Relaxed crystal structures

ScWRu2 (Fm-3m), relaxed in r2SCAN:
{"group": "Fm-3m", "cell": {"a": 6.259}, "sites": [["Sc", "4a", 0, 0, 0], ["W", "4b", 0.5, 0.5, 0.5], ["Ru", "8c", 0.25, 0.25, 0.25]]}

Sc3WRu4 (R-3m), relaxed in r2SCAN:
{"group": "R-3m", "cell": {"a": 4.475, "c": 21.934}, "sites": [["W", "3a", 0, 0, 0], ["Sc", "3b", 0, 0, 0.5], ["Sc", "6c", 0, 0, 0.2486], ["Ru", "6c", 0, 0, 0.1195], ["Ru", "6c", 0, 0, 0.37]]}

Sc3WRu4 (Im-3m), relaxed in r2SCAN:
{"group": "Im-3m", "cell": {"a": 6.312}, "sites": [["W", "2a", 0, 0, 0], ["Sc", "6b", 0, 0.5, 0.5], ["Ru", "8c", 0.25, 0.25, 0.25]]}

Sc2ZrWRu4 (R-3m), relaxed in r2SCAN:
{"group": "R-3m", "cell": {"a": 4.491, "c": 22.062}, "sites": [["W", "3a", 0, 0, 0], ["Zr", "3b", 0, 0, 0.5], ["Sc", "6c", 0, 0, 0.2507], ["Ru", "6c", 0, 0, 0.1209], ["Ru", "6c", 0, 0, 0.3715]]}

Sc2ZrWRu4 (R-3m), relaxed in LDA:
{"group": "R-3m", "cell": {"a": 4.423, "c": 21.732}, "sites": [["W", "3a", 0, 0, 0], ["Zr", "3b", 0, 0, 0.5], ["Sc", "6c", 0, 0, 0.2507], ["Ru", "6c", 0, 0, 0.1213], ["Ru", "6c", 0, 0, 0.3717]]}

Zr2WRu5B2 (P4/mbm), relaxed in r2SCAN:
{"group": "P4/mbm", "cell": {"a": 9.433, "c": 3.062}, "sites": [["Zr", "4g", 0.1757, 0.6757, 0], ["W", "2a", 0, 0, 0], ["Ru", "8j", 0.0706, 0.2161, 0.5], ["Ru", "2c", 0, 0.5, 0.5], ["B", "4g", 0.6207, 0.1207, 0]]}

Sc2WRu5B2 (P4/mbm), relaxed in r2SCAN:
{"group": "P4/mbm", "cell": {"a": 9.394, "c": 3.03}, "sites": [["Sc", "4g", 0.1744, 0.6744, 0], ["W", "2a", 0, 0, 0], ["Ru", "8j", 0.0712, 0.2151, 0.5], ["Ru", "2c", 0, 0.5, 0.5], ["B", "4g", 0.6206, 0.1206, 0]]}

Ti2WRu5B2 (P4/mbm), relaxed in r2SCAN:
{"group": "P4/mbm", "cell": {"a": 9.258, "c": 2.996}, "sites": [["Ti", "4g", 0.1758, 0.6758, 0], ["W", "2a", 0, 0, 0], ["Ru", "8j", 0.0737, 0.215, 0.5], ["Ru", "2c", 0, 0.5, 0.5], ["B", "4g", 0.6211, 0.1211, 0]]}

Lu2ZrWRu4 (R-3m), relaxed in r2SCAN:
{"group": "R-3m", "cell": {"a": 4.569, "c": 22.436}, "sites": [["W", "3a", 0, 0, 0], ["Zr", "3b", 0, 0, 0.5], ["Lu", "6c", 0, 0, 0.2504], ["Ru", "6c", 0, 0, 0.1211], ["Ru", "6c", 0, 0, 0.3716]]}

LuScZrWRu4 (R3m), relaxed in r2SCAN:
{"group": "R3m", "cell": {"a": 4.527, "c": 22.281}, "sites": [["W", "3a", 0, 0, 0], ["Zr", "3a", 0, 0, 0.4973], ["Lu", "3a", 0, 0, 0.2492], ["Sc", "3a", 0, 0, 0.748], ["Ru", "3a", 0, 0, 0.1184], ["Ru", "3a", 0, 0, 0.3717], ["Ru", "3a", 0, 0, 0.6289], ["Ru", "3a", 0, 0, 0.8761]]}

LuSc2WRu4 (I4/mmm), relaxed in r2SCAN:
{"group": "I4/mmm", "cell": {"a": 6.369, "c": 6.38}, "sites": [["W", "2a", 0, 0, 0], ["Lu", "2b", 0, 0, 0.5], ["Sc", "4c", 0, 0.5, 0], ["Ru", "8f", 0.25, 0.25, 0.25]]}

Sc4WRu5 (P4/m), relaxed in r2SCAN:
{"group": "P4/m", "cell": {"a": 7.127, "c": 3.151}, "sites": [["W", "1a", 0, 0, 0], ["Sc", "4j", 0.4008, 0.2019, 0], ["Ru", "4k", 0.0932, 0.284, 0.5], ["Ru", "1d", 0.5, 0.5, 0.5]]}

LuSc2WRu4 (Fd-3m), relaxed in r2SCAN:
{"group": "Fd-3m", "origin": 2, "cell": {"a": 12.782}, "sites": [["W", "16c", 0, 0, 0], ["Lu", "16d", 0.5, 0.5, 0.5], ["Sc", "32e", 0.2499, 0.2499, 0.2499], ["Ru", "8a", 0.125, 0.125, 0.125], ["Ru", "8b", 0.375, 0.375, 0.375], ["Ru", "48f", 0.3619, 0.125, 0.125]]}

LuSc2WRu4 (P4/mmm), relaxed in r2SCAN:
{"group": "P4/mmm", "cell": {"a": 6.433, "c": 3.172}, "sites": [["W", "1a", 0, 0, 0], ["Lu", "1c", 0.5, 0.5, 0], ["Sc", "2f", 0, 0.5, 0], ["Ru", "4k", 0.2338, 0.2338, 0.5]]}

Sc3WRu4 (P4/mmm), relaxed in r2SCAN:
{"group": "P4/mmm", "cell": {"a": 6.363, "c": 3.148}, "sites": [["W", "1a", 0, 0, 0], ["Sc", "1c", 0.5, 0.5, 0], ["Sc", "2f", 0, 0.5, 0], ["Ru", "4k", 0.2382, 0.2382, 0.5]]}

LuSc2WRu4 (R-3m), relaxed in r2SCAN:
{"group": "R-3m", "cell": {"a": 4.511, "c": 22.237}, "sites": [["W", "3a", 0, 0, 0], ["Lu", "3b", 0, 0, 0.5], ["Sc", "6c", 0, 0, 0.2502], ["Ru", "6c", 0, 0, 0.1175], ["Ru", "6c", 0, 0, 0.3689]]}
